Relaxed crystal structures

Ir2MoO7 (P42/mmc), relaxed in r2SCAN+rVV10:
{"group": "P4_2/mmc", "cell": {"a": 6.345, "c": 6.226}, "sites": [["Ir", "4j", 0.25, 0, 0], ["Mo", "2c", 0, 0.5, 0], ["O", "2e", 0, 0, 0.25], ["O", "4i", 0, 0.5, 0.3153], ["O", "8q", 0.209, 0.2936, 0]]}

Ir2MoO7 (P21/c), relaxed in r2SCAN+rVV10:
{"group": "P2_1/c", "cell": {"a": 17.842, "b": 4.562, "c": 5.435, "beta": 93.8}, "sites": [["Ir", "4e", 0.072, -0.0003, 0.8468], ["Ir", "4e", 0.2152, 0.0029, 0.5397], ["Mo", "4e", 0.3721, 0.9845, 0.2521], ["O", "4e", 0.0281, 0.6894, 0.634], ["O", "4e", 0.1155, 0.3101, 0.0588], ["O", "4e", 0.172, 0.6898, 0.3271], ["O", "4e", 0.2582, 0.3117, 0.7528], ["O", "4e", 0.3151, 0.7031, 0.0287], ["O", "4e", 0.3928, 0.2834, 0.4909], ["O", "4e", 0.4505, 0.7876, 0.3049]]}

Ir2MoO7 (P21/c), relaxed in r2SCAN+rVV10:
{"group": "P2_1/c", "cell": {"a": 9.76, "b": 4.634, "c": 10.195, "beta": 97.36}, "sites": [["Mo", "4e", 0.1377, 0.0217, 0.2649], ["Ir", "4e", 0.2959, -0.0094, 0.5614], ["Ir", "4e", 0.431, -0.0011, 0.8541], ["O", "4e", 0.1495, 0.339, 0.9361], ["O", "4e", 0.282, 0.3089, 0.2335], ["O", "4e", 0.4186, 0.3085, 0.5228], ["O", "4e", 0.5527, 0.3138, 0.8157], ["O", "4e", 0.6966, 0.2984, 0.11], ["O", "4e", 0.821, 0.3054, 0.375], ["O", "4e", 0.9949, 0.2715, 0.687]]}

Ir2MoO7 (Cmc21), relaxed in r2SCAN+rVV10:
{"group": "Cmc2_1", "cell": {"a": 3.117, "b": 31.674, "c": 4.512}, "sites": [["Ir", "4a", 0, 0.2855, 0.0004], ["Ir", "4a", 0, 0.8556, 0.5], ["Mo", "4a", 0, 0.4348, 0.0077], ["O", "4a", 0, 0.8128, 0.8095], ["O", "4a", 0, 0.7578, 0.1903], ["O", "4a", 0, 0.3837, 0.6889], ["O", "4a", 0, 0.328, 0.3109], ["O", "4a", 0, 0.9525, 0.8117], ["O", "4a", 0, 0.8983, 0.1892], ["O", "4a", 0, 0.4686, 0.2938]]}

Ir2MoO7 (P21/c), relaxed in r2SCAN+rVV10:
{"group": "P2_1/c", "cell": {"a": 35.77, "b": 4.57, "c": 5.429, "beta": 94.11}, "sites": [["Ir", "4e", 0.0359, -0.0001, 0.847], ["Ir", "4e", 0.1076, -0.0002, 0.5411], ["Ir", "4e", 0.1793, -0.0004, 0.2357], ["Ir", "4e", 0.2507, 0.0029, 0.9306], ["Mo", "4e", 0.329, 0.9845, 0.6454], ["Mo", "4e", 0.4576, 0.0248, 0.1465], ["O", "4e", 0.014, 0.6882, 0.6352], ["O", "4e", 0.0576, 0.3119, 0.0588], ["O", "4e", 0.0858, 0.6882, 0.3293], ["O", "4e", 0.1293, 0.3119, 0.753], ["O", "4e", 0.1575, 0.6888, 0.023], ["O", "4e", 0.2009, 0.3108, 0.4478], ["O", "4e", 0.2292, 0.6893, 0.7178], ["O", "4e", 0.2721, 0.3124, 0.1438], ["O", "4e", 0.3007, 0.7022, 0.4216], ["O", "4e", 0.3392, 0.2844, 0.8837], ["O", "4e", 0.3682, 0.789, 0.7003], ["O", "4e", 0.4174, 0.2072, 0.0931], ["O", "4e", 0.4474, 0.7316, 0.8834], ["O", "4e", 0.4851, 0.2894, 0.3588]]}

Ir2MoO7 (P-1), relaxed in r2SCAN+rVV10:
{"group": "P-1", "cell": {"a": 9.076, "b": 4.631, "c": 5.356, "alpha": 89.71, "beta": 86.36, "gamma": 105.43}, "sites": [["Ir", "1a", 0, 0, 0], ["Ir", "1g", 0, 0.5, 0.5], ["Ir", "2i", 0.2858, 0.6502, 0.8048], ["Mo", "2i", 0.3216, 0.1672, 0.3033], ["O", "2i", 0.0787, 0.3731, 0.8048], ["O", "2i", 0.0807, 0.2152, 0.3034], ["O", "2i", 0.2067, 0.7911, 0.4982], ["O", "2i", 0.2078, 0.9319, 0.0129], ["O", "2i", 0.3527, 0.4867, 0.0963], ["O", "2i", 0.3502, 0.3677, 0.5888], ["O", "2i", 0.5011, 0.0814, 0.2469]]}

Ir2MoO7 (P21), relaxed in r2SCAN+rVV10:
{"group": "P2_1", "cell": {"a": 35.209, "b": 4.681, "c": 5.336, "beta": 93.85}, "sites": [["Ir", "2a", 0, 0.0026, 0.7501], ["Ir", "2a", 0.0723, 0.0026, 0.1318], ["Ir", "2a", 0.0722, 0.5025, 0.6315], ["Ir", "2a", 0.1447, 0.0024, 0.5135], ["Ir", "2a", 0.1444, 0.5022, 0.0124], ["Ir", "2a", 0.217, 0.0043, 0.899], ["Ir", "2a", 0.2164, 0.5017, 0.39], ["Ir", "2a", 0.2874, 0.5, 0.7624], ["Mo", "2a", 0.2973, -0.0003, 0.2694], ["Mo", "2a", 0.3997, 0.0348, 0.2464], ["Mo", "2a", 0.3884, 0.5363, 0.7664], ["Mo", "2a", 0.5061, 0.936, 0.2403], ["O", "2a", 0.0215, 0.3192, 0.5652], ["O", "2a", 0.0215, 0.1859, 0.0653], ["O", "2a", 0.0507, 0.6858, 0.3162], ["O", "2a", 0.0507, 0.8196, 0.8162], ["O", "2a", 0.0937, 0.3197, 0.9473], ["O", "2a", 0.0937, 0.1845, 0.4476], ["O", "2a", 0.1231, 0.6852, 0.6972], ["O", "2a", 0.1231, 0.8201, 0.1976], ["O", "2a", 0.1655, 0.322, 0.3299], ["O", "2a", 0.1658, 0.1833, 0.8305], ["O", "2a", 0.1953, 0.6843, 0.077], ["O", "2a", 0.1956, 0.8218, 0.5781], ["O", "2a", 0.2362, 0.3315, 0.7154], ["O", "2a", 0.237, 0.18, 0.2153], ["O", "2a", 0.2675, 0.6868, 0.4426], ["O", "2a", 0.268, 0.8209, 0.9583], ["O", "2a", 0.3042, 0.2996, 0.0673], ["O", "2a", 0.3038, 0.1859, 0.5618], ["O", "2a", 0.3413, 0.8318, 0.2547], ["O", "2a", 0.3405, 0.6394, 0.7637], ["O", "2a", 0.3801, 0.1669, 0.9454], ["O", "2a", 0.3807, 0.2843, 0.4577], ["O", "2a", 0.4076, 0.7846, 0.5564], ["O", "2a", 0.4079, 0.6652, 0.0667], ["O", "2a", 0.4471, 0.129, 0.2507], ["O", "2a", 0.4465, 0.3428, 0.7551], ["O", "2a", 0.4865, 0.8062, 0.9392], ["O", "2a", 0.4869, 0.6866, 0.4501]]}

Ir2MoO7 (P21/c), relaxed in r2SCAN+rVV10:
{"group": "P2_1/c", "cell": {"a": 35.907, "b": 4.644, "c": 5.357, "beta": 93.98}, "sites": [["Ir", "4e", 0.0356, -0.0001, 0.8433], ["Ir", "4e", 0.1067, -0.0001, 0.53], ["Ir", "4e", 0.1778, -0.0004, 0.217], ["Ir", "4e", 0.2486, 0.0033, 0.9043], ["Mo", "4e", 0.326, 0.9868, 0.607], ["Mo", "4e", 0.4369, 0.0261, 0.7763], ["O", "4e", 0.0141, 0.6851, 0.6366], ["O", "4e", 0.0569, 0.3151, 0.0498], ["O", "4e", 0.0853, 0.6849, 0.3234], ["O", "4e", 0.128, 0.3157, 0.7362], ["O", "4e", 0.1565, 0.6848, 0.0103], ["O", "4e", 0.1988, 0.3164, 0.4221], ["O", "4e", 0.2277, 0.6838, 0.6985], ["O", "4e", 0.2691, 0.3209, 0.1082], ["O", "4e", 0.2991, 0.6889, 0.3995], ["O", "4e", 0.3345, 0.3025, 0.8308], ["O", "4e", 0.3669, 0.8202, 0.6797], ["O", "4e", 0.4111, 0.2155, 0.0145], ["O", "4e", 0.4404, 0.7981, 0.4682], ["O", "4e", 0.4793, 0.1696, 0.8091]]}
